Relaxed structures from a DFT study of interstitial O in amorphous InGaZnO4 (cooled at 3 K/ps)

They can include metastable forms and reference structures, such as a clean host or a free molecule. Learned potentials proposed many of the starting structures, and made any amorphous part.

A periodic cell (24 Ga, 24 In, 97 O and 24 Zn atoms, charge -2), relaxed in HSE06:
169
Lattice="12.7568 0 0 0 12.7568 0 0 0 12.7568" pbc="T T T"
O 2.638 8.235 0.163
O 12.432 8.252 0.175
O 4.849 4.046 0.348
O 4.773 10.434 0.304
Ga 8.604 9.012 0.429
O 9.889 10.435 0.444
O 10.069 0.911 0.474
O 1.611 5.325 0.61
O 9.581 7.423 0.628
O 5.311 0.812 0.662
O 5.399 7.507 0.681
Zn 12.504 4.697 0.953
Ga 4.188 8.805 0.976
Zn 5.279 5.718 1.229
In 11.901 10.102 1.17
In 6.247 11.733 1.233
Zn 5.769 2.594 1.308
O 11.669 3.026 1.35
Ga 8.419 4.329 1.288
In 1.188 7.342 1.437
Zn 11.989 0.919 1.505
O 2.534 2.377 1.546
O 7.109 5.463 1.834
O 2.473 11.823 1.762
O 7.649 2.72 1.892
Zn 8.926 1.23 1.985
Zn 2.564 4.297 1.997
O 7.764 9.628 1.974
O 12.187 6.179 2.193
O 11.422 11.901 2.293
In 3.639 0.772 2.422
O 7.911 12.401 2.415
O 9.712 4.801 2.5
O 0.608 9.233 2.55
In 10.243 6.902 2.641
In 9.38 10.91 2.657
O 3.793 8.996 2.829
O 10.677 9.156 2.797
O 4.167 5.297 2.852
O 5.096 12.048 3.012
O 5.007 2.365 3.131
In 11.048 3.306 3.328
O 2.049 6.782 3.252
In 1.983 10.589 3.288
O 12.482 1.353 3.473
O 1.25 3.888 3.472
Ga 7.115 6.047 3.577
Ga 3.876 7.185 3.62
Zn 7.273 8.771 3.742
O 9.532 1.969 3.794
O 8.518 7.213 3.772
O 5.804 7.334 3.806
Zn 7.633 2.757 3.914
Ga 4.802 3.947 3.961
Ga 12.084 9.221 4.034
Zn 4.792 10.317 3.993
Zn 6.738 12.369 4.067
In 0.484 5.685 4.24
Ga 11.733 12.428 4.15
O 2.564 0.923 4.318
Ga 1.23 2.236 4.277
O 6.609 4.398 4.444
O 12.058 7.377 4.548
O 0.145 10.955 4.488
O 9.915 11.727 4.526
O 6.622 10.446 4.568
O 11.568 4.49 4.891
O 7.312 1.17 5.031
O 3.139 10.637 5.044
O 3.638 4.028 5.371
O 3.621 7.23 5.458
In 9.339 0.793 5.683
O 11.161 9.401 5.705
O 11.405 0.595 5.826
O 0.885 2.545 6.096
In 2.984 12.48 6.064
Ga 3.067 5.624 6.154
Ga 11.24 7.617 6.167
Zn 10.261 4.702 6.266
O 9.772 6.574 6.318
O 8.223 9.17 6.332
Zn 9.636 10.548 6.282
O 8.679 3.418 6.429
O 1.258 5.68 6.443
Zn 6.907 4.371 6.517
O 6.981 6.276 6.61
O 5.231 12.246 6.593
Zn 6.326 1.15 6.656
Zn 5.34 7.203 6.66
O 1.149 8.884 6.677
O 5.183 9.071 6.83
In 6.632 10.514 6.779
O 8.303 12.028 6.849
O 1.014 12.286 6.837
Ga 0.061 1.095 6.879
Zn 3.804 2.87 6.926
In 3.16 9.209 6.891
In 12.697 10.511 6.851
Ga 8.301 7.464 6.966
O 5.764 2.96 7.27
Zn 0.773 3.998 7.5
O 4.293 5.733 7.506
O 3.243 1.134 7.556
O 10.905 10.972 7.794
O 11.811 7.451 7.873
O 9.821 1.315 8.136
O 3.208 11.063 8.118
Ga 9.198 3.071 8.176
O 10.675 4.166 8.168
O 2.651 3.72 8.344
In 1.006 7.176 8.271
O 6.631 0.908 8.636
O 12.754 1.816 8.572
O 2.891 7.915 8.553
In 4.706 12.569 8.676
O 8.562 7.761 8.77
In 8.335 12.424 8.925
O 6.893 10.718 9.003
Ga 3.804 5.022 9.078
Zn 10.406 7.511 9.124
Ga 6.024 2.598 9.224
O 0.368 5.031 9.192
O 0.303 10.29 9.272
In 2.194 1.917 9.431
Ga 11.149 1.36 9.485
O 7.956 3.47 9.464
Ga 1.984 11.099 9.452
Ga 11.153 10.646 9.571
O 5.311 4.243 9.705
Zn 8.22 9.35 9.712
O 4.298 1.674 9.854
Ga 11.442 4.57 9.873
O 1.523 0.005 10.073
O 9.376 10.899 10.11
O 10.139 5.932 10.319
O 11.458 12.495 10.386
O 1.096 7.347 10.497
O 11.139 8.813 10.492
O 8.945 0.8 10.594
O 11.048 2.855 10.571
O 3.341 5.816 10.647
Zn 8.452 5.073 10.663
In 3.208 7.99 10.659
O 5.162 8.533 10.652
O 4.902 12.041 10.666
O 2.468 10.138 10.977
In 5.992 10.369 11.095
O 1.826 3.072 11.194
In 1.414 5.195 11.207
In 0.477 9.187 11.185
O 6.234 2.384 11.316
Zn 8.163 2.351 11.257
Ga 0.251 12.543 11.399
Ga 5.631 4.22 11.498
Ga 4.793 0.93 11.576
O 6.867 5.579 11.554
O 7.69 8.834 11.609
Zn 6.321 7.391 11.702
O 12.093 5.216 11.805
In 11.022 7.052 11.941
In 9.336 12.075 11.971
O 3.04 0.558 12.174
O 8.967 3.813 12.349
O 0.132 10.954 12.298
O 7.326 11.55 12.258
Zn 10.675 2.68 12.457
O 0.275 1.097 12.642
Ga 1.938 1.943 12.649
Zn 3.002 11.381 12.598

A periodic cell (24 Ga, 24 In, 96 O and 24 Zn atoms), relaxed in r2SCAN:
168
Lattice="12.7568 0 0 0 12.7568 0 0 0 12.7568" pbc="T T T"
O 2.6 8.264 0.139
O 12.428 8.251 0.183
O 4.771 10.43 0.303
O 10.052 0.936 0.442
O 4.852 3.961 0.383
Ga 8.602 8.994 0.419
O 9.878 10.431 0.439
O 1.644 5.298 0.624
O 5.33 7.458 0.597
O 9.56 7.41 0.657
O 5.425 0.741 0.889
Zn 12.538 4.67 0.96
Ga 4.16 8.791 0.974
Zn 5.229 5.685 1.205
In 11.909 10.113 1.185
O 11.675 3.014 1.349
Ga 8.435 4.337 1.315
Zn 5.805 2.594 1.418
In 6.323 11.566 1.353
Zn 12.058 0.947 1.515
In 1.194 7.341 1.451
O 2.575 2.351 1.577
O 7.099 5.491 1.749
O 2.483 11.863 1.75
O 7.688 2.723 1.914
O 7.688 9.68 1.913
Zn 8.96 1.22 1.995
Zn 2.572 4.263 2.034
O 12.216 6.154 2.191
O 11.44 11.943 2.286
In 3.679 0.756 2.516
O 9.719 4.8 2.542
O 7.941 12.409 2.472
O 0.611 9.238 2.572
In 10.282 6.905 2.692
In 9.393 10.916 2.681
O 3.783 9.002 2.832
O 10.677 9.179 2.816
O 4.171 5.265 2.871
O 5.086 11.985 3.089
O 5.041 2.335 3.218
O 2.065 6.8 3.277
In 2.014 10.599 3.291
In 11.094 3.299 3.352
O 12.528 1.369 3.502
O 1.283 3.876 3.524
Ga 7.104 6.066 3.503
Ga 3.888 7.173 3.639
O 8.499 7.241 3.737
O 5.796 7.353 3.729
Zn 7.266 8.771 3.693
O 9.566 1.959 3.798
Zn 7.691 2.783 3.93
Ga 4.804 3.933 4.009
Ga 12.1 9.241 4.06
Zn 4.79 10.274 4.062
Zn 6.718 12.397 4.097
Ga 11.759 12.44 4.151
In 0.511 5.702 4.26
O 2.609 0.933 4.447
Ga 1.257 2.238 4.363
O 6.633 4.425 4.399
O 12.001 7.368 4.526
O 6.661 10.424 4.536
O 0.175 10.981 4.526
O 9.946 11.72 4.55
O 11.629 4.472 4.935
O 7.327 1.194 5.027
O 3.132 10.625 5.09
O 3.642 3.963 5.431
O 3.666 7.184 5.498
In 9.347 0.799 5.681
O 11.193 9.417 5.739
O 11.413 0.582 5.833
O 0.9 2.516 6.199
Zn 10.287 4.74 6.244
Ga 3.096 5.578 6.198
Ga 11.234 7.628 6.184
In 3.012 12.488 6.193
O 9.755 6.583 6.295
Zn 9.681 10.578 6.292
O 8.717 3.45 6.385
Zn 6.977 4.429 6.412
O 1.274 5.702 6.447
O 8.298 9.177 6.361
O 5.221 12.257 6.501
Zn 6.281 1.162 6.599
O 6.967 6.301 6.633
O 1.117 8.854 6.68
In 6.681 10.472 6.697
Zn 5.322 7.191 6.811
O 5.196 9.068 6.829
In 3.148 9.156 6.832
O 8.275 12.02 6.825
Ga 12.747 1.086 6.944
In 12.719 10.537 6.882
Zn 3.822 2.824 7.014
Ga 8.303 7.468 6.981
O 1.054 12.332 6.974
O 5.835 3.015 7.178
Zn 0.689 4.06 7.458
O 4.349 5.629 7.561
O 10.913 11.04 7.826
O 3.441 1.114 7.944
O 11.771 7.427 7.904
O 9.779 1.321 8.092
Ga 9.252 3.105 8.127
O 3.222 11.016 8.1
O 10.71 4.204 8.163
O 2.55 3.682 8.304
In 0.992 7.189 8.268
O 2.932 7.841 8.508
O 6.567 0.937 8.626
In 4.907 12.261 8.637
O 12.614 1.739 8.661
O 8.51 7.757 8.805
In 8.319 12.439 8.883
Ga 6.288 2.723 9.018
O 6.745 10.814 8.954
Ga 3.728 4.932 9.092
O 0.369 5.024 9.206
Zn 10.366 7.53 9.153
O 0.318 10.279 9.283
In 1.931 1.916 9.381
O 7.962 3.494 9.425
Ga 1.988 11.119 9.441
Ga 10.973 1.301 9.6
Ga 11.122 10.604 9.592
Zn 8.138 9.355 9.707
O 4.898 3.668 9.755
Ga 11.438 4.58 9.901
O 9.288 10.893 10.068
O 1.521 12.753 10.137
O 10.105 5.937 10.347
O 9.009 0.856 10.535
O 1.141 7.337 10.497
O 11.135 8.839 10.505
O 11.395 12.423 10.5
O 10.996 2.871 10.596
In 3.243 7.98 10.621
O 5.191 8.557 10.567
Zn 8.413 5.123 10.719
O 3.429 5.764 10.679
O 4.953 12.16 10.67
O 2.536 10.17 10.959
O 1.908 3.063 11.166
In 1.436 5.202 11.222
In 0.531 9.186 11.215
In 5.964 10.377 11.165
O 6.192 2.231 11.308
Zn 8.143 2.325 11.324
O 6.642 5.494 11.253
Ga 0.231 12.528 11.447
Ga 5.471 4.084 11.464
Zn 6.273 7.34 11.635
O 7.644 8.824 11.615
O 12.1 5.202 11.809
Ga 5.049 0.809 11.853
In 11.018 7.045 11.972
In 9.338 12.08 11.957
O 3.213 0.642 12.108
O 7.281 11.66 12.243
O 8.897 3.844 12.332
O 0.239 10.947 12.362
Zn 10.654 2.719 12.479
Ga 2.039 1.948 12.649
Zn 2.973 11.419 12.599
O 0.362 1.106 12.659
